Relaxed structures from a DFT study of gaseous AlH3(CO); name: carbonyltrihydridoaluminium

They can include metastable forms and fragments. An ion may have rearranged or come apart. Learned potentials proposed many of the starting structures.

The neutral form of AlH3(CO) (1 Al, 1 C, 3 H and 1 O atoms, singlet), relaxed in ωB97X-D3(BJ):
6
pbc="F F F"
Al -0.443 -0.687 0.256
H -0.46 -1.387 -1.17
H -1.716 0.137 0.732
H 0.632 -1.145 1.333
C 0.703 1.092 -0.41
O 1.284 1.99 -0.741

The cation of AlH3(CO) (1 Al, 1 C, 3 H and 1 O atoms, charge +1, doublet), relaxed in ωB97X-D3(BJ):
6
pbc="F F F"
Al -0.041 -0.397 1.132
H -0.543 -1.255 -0.827
H -1.564 -0.04 1.201
H 0.127 -1.583 -0.663
C 0.754 1.228 -0.144
O 1.267 2.046 -0.698

The anion of AlH3(CO) (1 Al, 1 C, 3 H and 1 O atoms, charge -1, doublet), relaxed in ωB97X-D3(BJ):
6
pbc="F F F"
Al -0.333 -0.489 0.169
H -0.494 -1.49 -1.105
H -1.764 0.005 0.769
H 0.618 -1.139 1.332
C 0.492 1.231 -0.654
O 1.481 1.881 -0.512

The neutral form of AlH2(CO) (1 Al, 1 C, 2 H and 1 O atoms, doublet), relaxed in ωB97X-D3(BJ):
5
pbc="F F F"
Al -0.705 0.173 -0.175
H -0.885 0.667 -1.654
H -1.72 -0.037 1.002
C 1.109 -0.269 0.277
O 2.2 -0.534 0.55

The cation of AlH2(CO) (1 Al, 1 C, 2 H and 1 O atoms, charge +1, singlet), relaxed in ωB97X-D3(BJ):
5
pbc="F F F"
Al 0.273 0.877 -0.278
H 1.5 0.61 -1.183
H -0.747 1.814 0.414
C -0.355 -1.143 0.362
O -0.67 -2.158 0.685

The anion of AlH2(CO) (1 Al, 1 C, 2 H and 1 O atoms, charge -1, singlet), relaxed in ωB97X-D3(BJ):
5
pbc="F F F"
Al -0.64 0.681 -0.002
H -0.872 0.518 -1.611
H -1.688 -0.238 0.849
C 1.049 -0.345 0.242
O 2.151 -0.615 0.523
